Relaxed structures: YMo4N5

One point defect at a time was put into YMo4N5: N vacancy (4-fold site); Mo vacancy. The perfect cell has 30 atoms. Its lattice was held, and the atoms relaxed.

A neutral N vacancy (4-fold site) in YMo4N5 (P4/mmm), 30-atom cell, relaxed in PBEsol (GPAW):
{"group": "P4/mmm", "cell": {"a": 7.308, "c": 9.802}, "sites": [["Mo", "4j", 0.175, 0.175, 0], ["Mo", "8r", 0.1863, 0.1863, 0.3311], ["N", "2g", 0, 0, 0.3595], ["N", "4k", 0.2771, 0.2771, 0.5], ["N", "8r", 0.2755, 0.2755, 0.1655], ["Y", "1d", 0.5, 0.5, 0.5], ["Y", "2h", 0.5, 0.5, 0.1632]]}

A neutral Mo vacancy in YMo4N5 (P4/mmm), 30-atom cell, relaxed in PBEsol (GPAW):
{"group": "Amm2", "cell": {"a": 9.802, "b": 10.335, "c": 10.335}, "sites": [["Mo", "2a", 0, 0, 0.8219], ["Mo", "4c", 0.3296, 0, 0.8129], ["Mo", "4c", 0.3388, 0, 0.1914], ["Mo", "4d", 0, 0.1796, 0.994], ["Mo", "8f", 0.3333, 0.1882, 0.9983], ["N", "2a", 0, 0, 0.0216], ["N", "2b", 0.5, 0, 0.2898], ["N", "2b", 0.5, 0, 0.7294], ["N", "4c", 0.1635, 0, 0.723], ["N", "4c", 0.1925, 0, 0.2826], ["N", "4c", 0.3315, 0, 0.9988], ["N", "4e", 0.5, 0.2238, 0.4878], ["N", "8f", 0.1651, 0.2265, 0.494], ["Y", "2b", 0.5, 0, 0.5064], ["Y", "4c", 0.1663, 0, 0.4966]]}
